Relaxed structures from a DFT study of atomic Cl adsorbed on Ir(111) precovered with 6.8 Cl per nm²

They can include metastable forms and reference structures, such as a clean host or a free molecule. Learned potentials proposed many of the starting structures, and made any amorphous part.

A slab (Cl8Ir96), relaxed in rev-vdW-DF2 with the first 64 atoms held:
104
Lattice="10.9144 0 0 -5.4572 9.4522 0 0 0 27.5" pbc="T T F"
Ir 1.364 0.788 6
Ir 4.093 0.788 6
Ir 6.822 0.788 6
Ir 9.55 0.788 6
Ir 0 3.151 6
Ir 2.729 3.151 6
Ir 5.457 3.151 6
Ir 8.186 3.151 6
Ir -1.364 5.514 6
Ir 1.364 5.514 6
Ir 4.093 5.514 6
Ir 6.822 5.514 6
Ir -2.729 7.877 6
Ir 0 7.877 6
Ir 2.729 7.877 6
Ir 5.457 7.877 6
Ir 0 0 8.228
Ir 2.729 0 8.228
Ir 5.457 0 8.228
Ir 8.186 0 8.228
Ir -1.364 2.363 8.228
Ir 1.364 2.363 8.228
Ir 4.093 2.363 8.228
Ir 6.822 2.363 8.228
Ir -2.729 4.726 8.228
Ir 0 4.726 8.228
Ir 2.729 4.726 8.228
Ir 5.457 4.726 8.228
Ir -4.093 7.089 8.228
Ir -1.364 7.089 8.228
Ir 1.364 7.089 8.228
Ir 4.093 7.089 8.228
Ir 0 1.575 10.456
Ir 2.729 1.575 10.456
Ir 5.457 1.575 10.456
Ir 8.186 1.575 10.456
Ir -1.364 3.938 10.456
Ir 1.364 3.938 10.456
Ir 4.093 3.938 10.456
Ir 6.822 3.938 10.456
Ir -2.729 6.301 10.456
Ir 0 6.301 10.456
Ir 2.729 6.301 10.456
Ir 5.457 6.301 10.456
Ir -4.093 8.665 10.456
Ir -1.364 8.665 10.456
Ir 1.364 8.665 10.456
Ir 4.093 8.665 10.456
Ir 1.364 0.788 12.684
Ir 4.093 0.788 12.684
Ir 6.822 0.788 12.684
Ir 9.55 0.788 12.684
Ir 0 3.151 12.684
Ir 2.729 3.151 12.684
Ir 5.457 3.151 12.684
Ir 8.186 3.151 12.684
Ir -1.364 5.514 12.684
Ir 1.364 5.514 12.684
Ir 4.093 5.514 12.684
Ir 6.822 5.514 12.684
Ir -2.729 7.877 12.684
Ir 0 7.877 12.684
Ir 2.729 7.877 12.684
Ir 5.457 7.877 12.684
Ir 5.462 0.009 14.901
Ir -1.341 2.349 14.904
Ir 1.369 2.372 14.901
Ir 6.816 2.354 14.901
Ir -2.724 4.735 14.901
Ir 2.723 4.717 14.901
Ir 5.481 4.713 14.904
Ir -1.37 7.08 14.901
Ir 1.388 7.076 14.904
Ir 4.098 7.098 14.901
Ir -2.705 9.439 14.904
Ir 5.452 9.443 14.901
Ir 8.176 0.005 14.955
Ir 4.083 2.368 14.955
Ir -0.009 4.731 14.955
Ir 6.812 7.095 14.955
Ir -0.009 1.58 17.053
Ir 2.75 1.583 17.079
Ir 8.19 1.553 17.079
Ir -1.343 3.946 17.079
Ir 4.097 3.916 17.079
Ir 6.813 3.943 17.053
Ir 0.004 6.279 17.079
Ir 2.72 6.306 17.053
Ir 5.478 6.309 17.079
Ir -4.089 8.642 17.079
Ir -1.373 8.669 17.053
Ir 1.386 8.672 17.079
Ir 5.453 1.578 17.158
Ir 1.36 3.941 17.158
Ir -2.733 6.304 17.158
Ir 4.089 8.667 17.158
Cl 1.411 0.76 18.981
Cl 8.233 3.123 18.981
Cl 4.14 5.486 18.982
Cl 0.047 7.849 18.982
Cl 5.271 1.683 19.471
Cl 1.177 4.046 19.471
Cl -2.915 6.409 19.471
Cl 3.906 8.773 19.471

A slab (Cl8Ir96), relaxed in rev-vdW-DF2 with the first 64 atoms held:
104
Lattice="10.9144 0 0 -5.4572 9.4522 0 0 0 27.5" pbc="T T F"
Ir 1.364 0.788 6
Ir 4.093 0.788 6
Ir 6.822 0.788 6
Ir 9.55 0.788 6
Ir 0 3.151 6
Ir 2.729 3.151 6
Ir 5.457 3.151 6
Ir 8.186 3.151 6
Ir -1.364 5.514 6
Ir 1.364 5.514 6
Ir 4.093 5.514 6
Ir 6.822 5.514 6
Ir -2.729 7.877 6
Ir 0 7.877 6
Ir 2.729 7.877 6
Ir 5.457 7.877 6
Ir 0 0 8.228
Ir 2.729 0 8.228
Ir 5.457 0 8.228
Ir 8.186 0 8.228
Ir -1.364 2.363 8.228
Ir 1.364 2.363 8.228
Ir 4.093 2.363 8.228
Ir 6.822 2.363 8.228
Ir -2.729 4.726 8.228
Ir 0 4.726 8.228
Ir 2.729 4.726 8.228
Ir 5.457 4.726 8.228
Ir -4.093 7.089 8.228
Ir -1.364 7.089 8.228
Ir 1.364 7.089 8.228
Ir 4.093 7.089 8.228
Ir 0 1.575 10.456
Ir 2.729 1.575 10.456
Ir 5.457 1.575 10.456
Ir 8.186 1.575 10.456
Ir -1.364 3.938 10.456
Ir 1.364 3.938 10.456
Ir 4.093 3.938 10.456
Ir 6.822 3.938 10.456
Ir -2.729 6.301 10.456
Ir 0 6.301 10.456
Ir 2.729 6.301 10.456
Ir 5.457 6.301 10.456
Ir -4.093 8.665 10.456
Ir -1.364 8.665 10.456
Ir 1.364 8.665 10.456
Ir 4.093 8.665 10.456
Ir 1.364 0.788 12.684
Ir 4.093 0.788 12.684
Ir 6.822 0.788 12.684
Ir 9.55 0.788 12.684
Ir 0 3.151 12.684
Ir 2.729 3.151 12.684
Ir 5.457 3.151 12.684
Ir 8.186 3.151 12.684
Ir -1.364 5.514 12.684
Ir 1.364 5.514 12.684
Ir 4.093 5.514 12.684
Ir 6.822 5.514 12.684
Ir -2.729 7.877 12.684
Ir 0 7.877 12.684
Ir 2.729 7.877 12.684
Ir 5.457 7.877 12.684
Ir 5.465 0.011 14.899
Ir -1.357 2.374 14.899
Ir 1.357 2.35 14.908
Ir 4.108 2.357 14.899
Ir -2.713 4.72 14.899
Ir 2.736 4.737 14.899
Ir 5.45 4.713 14.908
Ir -4.085 7.1 14.899
Ir -1.372 7.076 14.908
Ir 1.38 7.083 14.899
Ir -5.442 9.446 14.899
Ir 2.721 9.439 14.908
Ir 2.748 0.006 14.953
Ir 6.841 2.369 14.953
Ir 0.019 4.732 14.953
Ir 4.112 7.095 14.953
Ir 0.028 1.581 17.064
Ir 2.745 1.554 17.079
Ir 5.487 1.579 17.146
Ir 8.185 1.584 17.076
Ir -1.334 3.942 17.146
Ir 1.363 3.948 17.076
Ir 4.121 3.944 17.064
Ir 6.838 3.917 17.079
Ir -2.701 6.307 17.064
Ir 0.017 6.28 17.079
Ir 2.759 6.305 17.146
Ir 5.456 6.311 17.076
Ir 4.11 8.643 17.079
Ir -4.063 8.668 17.146
Ir -1.365 8.674 17.076
Ir 1.392 8.67 17.064
Cl 9.531 0.768 18.978
Cl 2.71 3.131 18.978
Cl 6.802 5.494 18.978
Cl -0.019 7.857 18.978
Cl 5.679 1.696 19.46
Cl -1.142 4.058 19.46
Cl 2.951 6.421 19.46
Cl -3.871 8.785 19.46

A slab (Cl8Ir96), relaxed in rev-vdW-DF2 with the first 64 atoms held:
104
Lattice="10.9144 0 0 -5.4572 9.4522 0 0 0 27.5" pbc="T T F"
Ir 1.364 0.788 6
Ir 4.093 0.788 6
Ir 6.822 0.788 6
Ir 9.55 0.788 6
Ir 0 3.151 6
Ir 2.729 3.151 6
Ir 5.457 3.151 6
Ir 8.186 3.151 6
Ir -1.364 5.514 6
Ir 1.364 5.514 6
Ir 4.093 5.514 6
Ir 6.822 5.514 6
Ir -2.729 7.877 6
Ir 0 7.877 6
Ir 2.729 7.877 6
Ir 5.457 7.877 6
Ir 0 0 8.228
Ir 2.729 0 8.228
Ir 5.457 0 8.228
Ir 8.186 0 8.228
Ir -1.364 2.363 8.228
Ir 1.364 2.363 8.228
Ir 4.093 2.363 8.228
Ir 6.822 2.363 8.228
Ir -2.729 4.726 8.228
Ir 0 4.726 8.228
Ir 2.729 4.726 8.228
Ir 5.457 4.726 8.228
Ir -4.093 7.089 8.228
Ir -1.364 7.089 8.228
Ir 1.364 7.089 8.228
Ir 4.093 7.089 8.228
Ir 0 1.575 10.456
Ir 2.729 1.575 10.456
Ir 5.457 1.575 10.456
Ir 8.186 1.575 10.456
Ir -1.364 3.938 10.456
Ir 1.364 3.938 10.456
Ir 4.093 3.938 10.456
Ir 6.822 3.938 10.456
Ir -2.729 6.301 10.456
Ir 0 6.301 10.456
Ir 2.729 6.301 10.456
Ir 5.457 6.301 10.456
Ir -4.093 8.665 10.456
Ir -1.364 8.665 10.456
Ir 1.364 8.665 10.456
Ir 4.093 8.665 10.456
Ir 1.364 0.788 12.684
Ir 4.093 0.788 12.684
Ir 6.822 0.788 12.684
Ir 9.55 0.788 12.684
Ir 0 3.151 12.684
Ir 2.729 3.151 12.684
Ir 5.457 3.151 12.684
Ir 8.186 3.151 12.684
Ir -1.364 5.514 12.684
Ir 1.364 5.514 12.684
Ir 4.093 5.514 12.684
Ir 6.822 5.514 12.684
Ir -2.729 7.877 12.684
Ir 0 7.877 12.684
Ir 2.729 7.877 12.684
Ir 5.457 7.877 12.684
Ir 0.008 0.015 14.898
Ir 1.368 2.361 14.924
Ir 4.11 2.351 14.908
Ir 6.826 2.378 14.908
Ir 9.541 2.353 14.94
Ir -2.725 4.721 14.886
Ir 0.007 4.725 14.858
Ir 2.724 4.727 14.922
Ir 5.439 4.732 14.946
Ir -4.087 7.089 14.878
Ir 1.357 7.103 14.949
Ir 4.084 7.077 14.892
Ir -0.013 9.439 14.903
Ir 2.743 9.441 14.901
Ir 2.719 0.003 14.967
Ir -1.38 7.093 14.951
Ir 1.338 3.958 17.041
Ir 5.425 6.286 17.048
Ir 4.079 8.675 17.048
Ir 2.75 1.575 17.106
Ir 5.466 1.58 17.05
Ir 8.207 1.583 17.08
Ir -1.35 3.927 17.051
Ir 4.108 3.922 17.112
Ir 6.837 3.936 17.113
Ir -2.731 6.277 17.081
Ir -0.008 6.304 17.082
Ir 1.37 8.643 17.077
Ir -4.074 8.675 17.08
Ir 0.005 1.577 17.161
Ir 2.727 6.299 17.163
Ir -1.373 8.654 17.166
Cl 6.885 0.79 19.006
Cl -0.057 4.801 19.017
Cl 5.481 7.888 18.956
Cl 3.356 2.8 19.137
Cl 7.428 5.1 19.152
Cl -0.072 1.593 19.48
Cl 2.706 6.379 19.482
Cl -1.479 8.542 19.477
